Relaxed surfaces of HfNb3S8 (P2/m)

Miller indices refer to the conventional cell with roughly a = 11.8 Å, b = 3.4 Å, c = 5.8 Å, beta = 90.3°. A slab's termination, or an adsorbate's site, needn't be the most stable one. Unless it was free, the lattice is the bulk crystal's, which may come from another functional.

A (001) slab (2 Hf, 6 Nb and 16 S atoms), relaxed in r2SCAN+rVV10:
24
Lattice="3.4388 0 0 0 11.9032 0 0 0 24.0632" pbc="T T F"
S 1.719 4.953 7.522
S 0 7.842 7.495
S 0 2.041 7.64
S 1.719 10.787 7.595
Nb 1.719 8.665 9.045
Nb 1.719 3.129 9.099
Nb 0 5.896 9.07
Hf 0 11.851 9.075
S 0 9.75 10.504
S 1.719 1.01 10.555
S 0 3.954 10.644
S 1.719 6.839 10.612
S 0 7.783 13.419
S 1.719 4.898 13.451
S 1.719 10.727 13.508
S 0 1.987 13.559
Nb 1.719 3.072 15.018
Nb 0 5.841 14.993
Nb 1.719 8.608 14.964
Hf 0 11.79 14.988
S 0 9.696 16.423
S 1.719 0.95 16.468
S 1.719 6.784 16.541
S 0 3.896 16.569
